Relaxed structures: amorphous Zn71W18In11 oxide

A learned potential made each cell by melting and quenching, and DFT then relaxed it at 0 K.

A cell of the glass, with its volume free (In4O60W8Zn30), relaxed in r2SCAN+rVV10:
102
Lattice="10.9239 0 0 0 10.9239 0 0 0 10.9239" pbc="T T T"
O 1.155 7.144 0.053
O 3.959 8.565 0.288
O 7.497 0.31 0.401
Zn 8.518 9.619 0.448
Zn 5.558 0.112 0.569
O 2.921 5.341 0.781
Zn 7.272 2.138 0.862
Zn 9.048 4.783 0.924
Zn 4.351 6.668 0.899
Zn 7.188 6.797 0.999
O 5.116 2.118 1.106
W 3.886 3.422 1.114
O 0.128 4.674 1.097
W 0.584 0.02 1.448
O 2.425 2.623 1.7
W 1.138 6.373 1.742
O 10.171 9.853 1.714
O 7.788 8.411 1.811
O 10.779 1.646 1.883
O 10.508 6.98 2.242
O 5.146 10.334 2.233
Zn 3.621 9.247 2.272
O 7.969 5.565 2.394
O 7.894 2.751 2.53
Zn 0.76 3.446 2.51
O 2.264 7.645 2.538
O 1.984 10.443 2.49
O 4.724 4.267 2.567
O 5.14 6.968 2.665
Zn 6.76 9.681 2.899
O 1.65 5.14 3.142
Zn 8.778 7.257 3.19
In 9.226 1.469 3.467
In 6.825 4.193 3.563
Zn 3.378 4.879 3.953
O 7.876 10.851 4.001
O 10.471 3.3 4.057
O 4.146 8.798 4.219
O 10.665 0.134 4.44
W 5.311 7.321 4.435
O 6.901 8.198 4.448
Zn 1.573 10.51 4.448
Zn 2.26 7.639 4.488
O 9.772 7.896 4.693
Zn 9.209 9.652 4.846
O 5.964 5.579 4.903
O 3.087 0.677 4.982
O 5.81 2.294 4.954
O 3.28 3.36 5.12
O 3.552 6.369 5.14
O 8.2 4.305 5.278
O 8.956 1.838 5.674
W 4.153 1.934 5.669
O 1.961 9.081 5.651
W 9.924 3.665 5.758
In 7.176 0.747 5.909
O 10.622 5.319 6.067
Zn 3.971 9.552 6.115
Zn 10.644 0.861 6.266
O 5.233 0.121 6.435
Zn 9.733 7.18 6.418
O 5.183 7.85 6.427
Zn 7.168 5.309 6.567
O 0.252 2.716 6.695
O 8.214 9.937 6.705
Zn 6.944 8.479 6.948
Zn 4.244 6.184 7.22
Zn 1.043 5.641 7.412
O 8.071 6.911 7.372
O 3.979 2.149 7.491
Zn 1.374 9.036 7.492
O 0.233 10.594 7.647
O 8.859 3.741 7.737
O 0.255 7.511 7.735
O 2.782 5.017 7.801
O 7.014 1.637 7.936
O 5.892 5.344 7.987
O 3.214 9.523 8.099
Zn 9.285 10.084 8.315
Zn 5.279 0.841 8.355
Zn 2.736 3.253 8.517
Zn 0.627 0.902 9.033
O 9.431 1.116 8.952
W 8.329 2.556 8.975
O 6.052 8.471 8.992
O 3.637 7.148 9.055
O 0.452 5.309 9.245
Zn 7.112 6.615 9.157
W 4.326 8.825 9.428
O 1.43 2.451 9.579
Zn 5.605 4.445 9.633
In 10.299 7.108 9.683
Zn 2.348 5.832 9.784
O 9.351 8.951 9.795
O 4.714 10.722 9.81
O 6.835 3.008 10.052
O 3.96 3.6 10.184
Zn 0.218 3.703 10.267
O 9.235 3.243 10.512
O 8.58 6.207 10.473
O 1.032 10.776 10.684
O 5.853 6.032 10.795

A cell of the glass, with its volume free (In6O60W7Zn30), relaxed in r2SCAN+rVV10:
103
Lattice="10.8543 0 0 0 10.8543 0 0 0 10.8543" pbc="T T T"
Zn 2.164 1.482 0.238
O 8.202 3.266 0.354
O 5.705 6.224 0.374
W 6.953 4.848 0.613
O 8.765 8.989 0.641
O 3.418 0.115 0.781
Zn 10.201 2.908 0.827
O 0.765 9.252 0.774
Zn 5.16 8.067 0.888
O 5.745 3.541 0.975
O 3.177 8.033 1.046
O 3.24 5.275 1.209
O 0.632 6.476 1.247
Zn 10.221 7.99 1.533
O 2.384 2.723 1.611
Zn 7.284 9.877 1.565
O 6.568 0.824 1.684
Zn 4.028 3.565 1.923
O 9.896 0.535 2.004
O 7.725 5.334 2.116
Zn 4.614 0.722 2.193
In 2.167 9.837 2.153
W 2.581 6.603 2.335
O 6.32 8.419 2.482
O 10.399 3.593 2.604
Zn 10.549 5.568 2.901
Zn 1.265 2.587 3.106
Zn 7.44 6.992 3.114
O 9.399 7.209 3.146
O 4.095 6.803 3.237
O 4.829 2.362 3.325
O 1.667 8.07 3.338
O 1.671 5.427 3.42
O 1.248 0.457 3.494
Zn 6.774 1.733 3.543
O 3.81 10.208 3.472
W 10 0.373 3.795
Zn 4.891 8.649 3.753
O 8.201 0.366 4.006
Zn 9.241 3.488 4.164
O 10.363 9.643 4.551
O 7.495 3.121 4.741
O 10.328 1.875 4.838
O 2.198 2.984 4.78
O 6.747 6.325 4.814
Zn 9.138 8.113 4.845
Zn 2.485 10.563 4.92
O 10.15 5.058 4.991
O 5.703 0.507 5.101
Zn 2.373 4.826 5.118
In 4.107 2.143 5.247
O 4.324 4.956 5.246
Zn 1.179 7.918 5.245
O 7.439 8.896 5.291
O 4.801 8.025 5.539
W 5.336 6.255 5.927
Zn 1.001 2.211 6.139
W 6.747 10.309 6.144
O 1.581 6.15 6.226
O 10.264 7.444 6.222
O 2.17 9.209 6.297
O 2.729 1.003 6.424
In 7.259 3.447 6.733
O 8.068 0.427 6.788
W 10.544 5.485 6.754
O 5.246 2.586 6.996
O 0.469 3.896 7.21
O 6.303 5.311 7.233
O 8.816 4.999 7.308
Zn 3.944 8.733 7.313
O 5.692 9.83 7.498
O 3.082 4.016 7.585
O 4.403 6.833 7.598
O 0.17 1.253 7.693
Zn 2.669 5.981 7.81
In 1.635 10.591 7.86
Zn 10.053 8.187 8.095
Zn 9.172 1.103 8.205
Zn 7.555 6.412 8.235
O 8.141 8.173 8.265
O 7.984 2.669 8.499
W 4.154 2.891 8.523
O 10.749 6.318 8.466
Zn 0.733 2.694 8.98
O 0.262 9.453 9.016
O 3.136 9.595 8.961
O 2.631 2.01 9.194
Zn 9.052 4.085 9.276
O 5.183 1.503 9.521
O 4.794 4.187 9.536
O 2.381 6.565 9.609
Zn 7.566 9.19 9.722
O 8.364 0.248 9.788
O 7.849 5.492 9.947
Zn 4.494 10.541 9.971
O 10.774 4.046 10.111
Zn 1.971 8.478 10.173
Zn 0.686 5.79 10.289
Zn 3.985 5.813 10.325
O 0.264 1.475 10.623
In 6.991 1.671 10.568
O 5.944 9.47 10.687
In 10.165 10.484 10.78

A cell of the glass, with its volume free (In4O60W8Zn30), relaxed in r2SCAN+rVV10:
102
Lattice="10.8565 0 0 0 10.8565 0 0 0 10.8565" pbc="T T T"
Zn 9.43 7.911 0.049
W 2.816 3.619 0.064
O 1.961 5.213 0.059
O 8.337 2.149 0.204
In 4.257 10.308 0.364
Zn 0.094 5.308 0.469
O 6.221 6.253 0.543
Zn 7.775 4.971 0.611
O 0.101 9.071 0.6
O 5.576 1.111 0.953
O 2.355 2.272 1.12
Zn 7.025 10.695 1.129
O 10.714 3.458 1.253
W 9.807 1.902 1.371
Zn 6.756 7.814 1.479
O 2.474 10.289 1.519
O 5.598 9.38 1.698
O 6.665 3.858 1.827
Zn 5.135 5.2 1.809
O 8.6 7.928 1.92
Zn 1.311 8.709 2.082
Zn 9.647 9.673 2.109
O 8.494 0.375 2.184
O 0.086 0.722 2.198
O 3.405 4.58 2.32
O 0.313 6.015 2.271
Zn 5.512 2.112 2.609
Zn 2.262 6.072 2.794
In 2.136 0.988 2.921
O 5.489 6.915 3.047
Zn 4.415 8.635 2.95
O 9.175 2.773 3.066
Zn 9.726 7.025 3.188
O 2.654 7.922 3.177
In 10.81 4.263 3.529
O 10.687 8.744 3.495
O 3.922 1.838 3.623
Zn 7.59 3.953 3.607
Zn 8.24 1.181 3.969
O 1.13 2.546 3.991
Zn 2.934 3.62 4.136
O 9.074 5.383 4.133
O 6.633 2.115 4.256
O 6.162 4.913 4.53
O 1.654 5.182 4.467
O 1.887 10.649 4.834
W 5.64 6.58 4.89
O 4.669 8.567 4.933
Zn 0.015 9.965 4.917
Zn 2.655 8.749 5.035
O 9.549 0.624 5.234
Zn 0.02 1.955 5.448
Zn 5.061 2.069 5.431
O 7.128 7.182 5.67
Zn 8.731 6.003 5.944
O 4.244 6.148 5.945
O 3.341 3.001 5.993
Zn 1.166 6.072 6.024
Zn 2.615 1.091 6.181
O 10.728 3.751 6.285
O 1.417 8.022 6.307
Zn 5.123 9.62 6.448
O 9.862 9.203 6.465
O 4.438 0.565 6.658
O 5.809 3.606 6.781
Zn 8.594 10.828 6.763
Zn 3.916 4.551 7.013
O 10.34 6.459 6.997
O 6.917 9.842 7.093
O 1.062 1.656 7.3
O 1.969 4.919 7.474
O 8.088 4.9 7.456
O 8.412 2.146 7.61
W 0.07 8.373 7.67
W 0.905 3.47 7.769
O 3.875 8.583 7.767
W 7.104 3.372 7.977
O 0.758 9.788 8.522
Zn 4.509 0.903 8.563
Zn 9.447 5.717 8.687
O 6.849 7.614 8.741
O 8.667 10.529 8.708
O 4.238 5.876 8.752
O 1.517 7.272 8.843
O 6.034 2.087 8.92
O 9.669 7.873 8.929
O 10.538 3.893 8.996
W 3.292 7.445 8.97
W 7.16 9.37 8.951
Zn 9.147 1.427 9.322
O 2.32 3.041 9.261
O 5.625 10.163 9.441
Zn 6.024 6.044 9.52
O 7.015 4.299 9.626
O 3.115 0.313 9.745
In 1.231 10.609 10.449
O 3.655 8.175 10.549
O 10.596 1.186 10.565
O 9.262 5.867 10.658
O 7.756 9.307 10.737
Zn 6.281 2.658 10.847
O 4.578 3.8 10.798

A cell of the glass, with its volume free (In6O60W7Zn30), relaxed in r2SCAN+rVV10:
103
Lattice="10.7922 0 0 0 10.7922 0 0 0 10.7922" pbc="T T T"
O 2.608 9.997 0.202
Zn 4.668 2.79 0.255
In 4.844 5.941 0.346
O 3.547 7.608 0.496
Zn 2.289 4.243 0.642
O 6.433 7.366 0.606
O 7.066 4.897 0.966
Zn 10.462 2.713 1.134
Zn 2.657 1.111 1.163
Zn 6.041 0.53 1.346
O 9.112 7.342 1.344
O 7.902 0.416 1.37
O 0.769 1.158 1.502
O 4.356 4.295 1.514
Zn 0.306 6.994 1.521
O 5.035 9.529 1.512
Zn 0.075 10.095 1.694
O 4.58 1.607 1.833
W 3.312 9.049 1.765
O 1.348 5.425 1.951
W 7.469 6.97 2.189
O 1.244 8.542 2.18
Zn 6.192 4.191 2.628
O 2.104 3.212 2.689
O 2.836 10.57 2.773
O 5.877 6.127 2.94
Zn 8.651 1.119 3.011
O 9.869 2.742 3.046
O 7.272 8.496 3.014
Zn 3.98 2.918 3.119
O 8.435 5.81 3.3
O 3.476 8.015 3.34
O 10.312 10.676 3.477
O 7.09 2.878 3.621
In 0.81 1.613 3.71
W 1.717 4.906 3.727
Zn 8.7 3.912 4.146
Zn 1.639 8.147 4.124
O 3.347 5.366 4.264
O 0.633 6.308 4.259
Zn 4.741 6.849 4.324
Zn 3.665 0.145 4.457
Zn 7.203 9.519 4.682
O 4.307 2.228 4.831
Zn 9.414 6.644 4.835
Zn 6.204 1.687 4.924
O 1.093 3.663 4.897
O 5.542 10.545 4.889
O 8.293 0.525 4.994
Zn 10.044 9.64 5.035
O 1.899 0.843 5.34
O 8.642 8.313 5.349
O 9.4 4.881 5.698
O 5.518 7.934 5.719
O 0.781 8.624 5.736
O 3.386 9.52 5.993
O 6.621 5.509 6.338
In 3.214 2.033 6.582
O 7.068 1.987 6.646
O 9.974 2.246 6.641
Zn 0.182 3.982 6.605
W 5.073 9.39 6.702
W 8.71 1.032 6.821
Zn 1.655 10.048 6.846
O 6.839 9.998 7.028
O 9.696 10.268 7.05
O 4 5.818 7.15
Zn 8.494 5.534 7.268
Zn 0.429 7.404 7.275
Zn 8.311 8.768 7.384
O 4.484 0.555 7.515
O 1.9 3.216 7.571
W 5.52 5.028 7.642
O 4.903 3.311 7.671
O 0.682 5.521 7.761
O 9.292 7.205 7.907
Zn 2.534 4.947 8.135
O 7.633 4.127 8.332
O 1.64 8.465 8.399
O 4.785 8.692 8.38
O 1.724 0.443 8.458
In 6.133 1.554 8.483
O 8.262 1.037 8.674
Zn 1.431 2.236 9.21
O 5.892 5.774 9.27
Zn 3.565 0.257 9.37
O 7.844 9.069 9.492
Zn 0.09 5.159 9.613
Zn 1.012 9.838 9.643
Zn 2.316 7.279 9.76
O 3.07 5.373 9.962
In 9.35 7.745 10.031
O 5.496 0.226 10.083
O 6.264 2.948 10.103
O 8.976 5.528 10.055
W 7.794 4.112 10.211
In 5.901 8.972 10.16
O 3.107 2.053 10.258
Zn 8.577 0.025 10.36
O 0.478 6.912 10.389
O 0.704 3.549 10.458
O 10.214 9.734 10.667
O 8.903 2.856 10.751

A cell of the glass, with its volume free (In4O60W8Zn30), relaxed in r2SCAN+rVV10:
102
Lattice="10.8435 0 0 0 10.8435 0 0 0 10.8435" pbc="T T T"
O 10.439 8.231 0.007
Zn 3.728 5.023 0.115
O 10.278 5.634 0.109
O 5.905 1.123 0.637
O 4.556 3.293 0.601
W 0.798 6.97 0.589
O 3.407 10.815 0.807
Zn 10.439 3.907 1.004
O 4.878 7.899 1.025
Zn 9.232 0.846 1.121
O 2.161 8.336 1.061
W 6.357 2.922 1.241
O 7.602 7.377 1.289
Zn 8.877 8.888 1.26
O 0.519 0.809 1.55
O 7.883 2.044 2.113
O 3.41 5.449 2.117
Zn 7.926 5.674 2.073
Zn 4.736 0.292 2.205
In 1.889 10.181 2.176
O 0.572 6.716 2.324
O 1.033 4.036 2.412
O 6.423 4.342 2.435
Zn 3.523 7.395 2.361
Zn 6.272 8.268 2.373
O 9.262 4.406 2.55
O 8.781 10.336 2.574
Zn 0.933 2.144 2.864
O 5.923 9.904 3.237
O 5.5 1.823 3.36
O 2.82 2.507 3.354
W 2.936 4.335 3.506
O 0.575 9.383 3.508
In 7.269 0.592 3.655
O 3.36 10.688 3.722
Zn 9.092 2.917 3.776
In 10.639 5.418 3.806
O 8.612 6.735 3.801
Zn 10.087 10.543 4.033
O 5.978 7.379 4.201
O 3.289 7.824 4.221
O 10.564 1.606 4.279
Zn 6.182 3.481 4.36
O 4.441 4.33 4.445
Zn 3.907 1.455 4.647
Zn 4.57 9.373 4.613
Zn 1.414 8.179 4.656
O 1.863 4.964 4.776
O 7.71 2.363 5.043
W 7.374 6.723 5.087
O 7.239 4.949 5.315
O 0.217 6.823 5.274
O 8.517 10.557 5.295
O 10.085 4.126 5.443
Zn 10.84 2.32 6.057
Zn 3.489 7.719 6.29
O 8.194 7.752 6.326
O 6.17 0.74 6.392
O 3.613 2.228 6.374
Zn 8.416 3.795 6.469
O 1.899 8.884 6.534
O 4.935 9.028 6.54
Zn 0.693 5.227 6.616
Zn 10.142 7.675 6.69
W 7.931 0.534 6.829
O 3.413 6.008 7.107
O 6.059 6.573 7.066
O 9.347 1.663 7.189
O 1.212 3.346 7.237
O 1.633 0.741 7.33
O 5.764 3.934 7.274
O 10.469 9.262 7.667
Zn 5.645 2.116 7.775
Zn 6.684 8.369 7.795
W 2.688 2.516 7.943
W 4.935 5.409 7.885
O 7.94 9.928 7.868
O 10.786 6.349 7.974
W 1.36 9.935 8.021
Zn 4.515 10.183 8.012
O 8.502 4.235 8.291
O 3.589 3.949 8.589
O 4.189 1.168 8.657
O 7.236 1.431 8.691
O 2.857 9.346 8.934
In 9.192 5.927 9.159
O 7.92 7.561 9.265
Zn 9.368 9.255 9.326
Zn 8.561 2.677 9.38
O 5.633 9.305 9.477
O 0.533 10.466 9.58
O 2.1 2.157 9.699
O 5.119 5.895 9.65
Zn 6.771 -0.001 10.045
Zn 0.629 1.284 10.497
Zn 6.333 7.528 10.477
Zn 3.864 1.567 10.619
O 2.097 6.039 10.576
Zn 3.8 9.094 10.688
O 8.507 10.3 10.717
O 9.883 2.394 10.759
O 7.275 3.643 10.788
